Relaxed crystal structures

Ba2InO3Cl (P4/nmm), relaxed in r2SCAN:
{"group": "P4/nmm", "origin": 2, "cell": {"a": 4.238, "c": 15.067}, "sites": [["Ba", "2c", 0.25, 0.25, 0.0946], ["Ba", "2c", 0.25, 0.25, 0.3511], ["In", "2c", 0.25, 0.25, 0.7868], ["O", "2c", 0.25, 0.25, 0.9255], ["O", "4f", 0.75, 0.25, 0.237], ["Cl", "2c", 0.25, 0.25, 0.5751]]}

Ba2CdB6O12 (R-3), relaxed in r2SCAN:
{"group": "R-3", "cell": {"a": 7.161, "c": 17.268}, "sites": [["Ba", "6c", 0, 0, 0.2092], ["Cd", "3a", 0, 0, 0], ["B", "18f", 0.0478, 0.2187, 0.5861], ["O", "18f", 0.0008, 0.2488, 0.9141], ["O", "18f", 0.0455, 0.211, 0.4119]]}
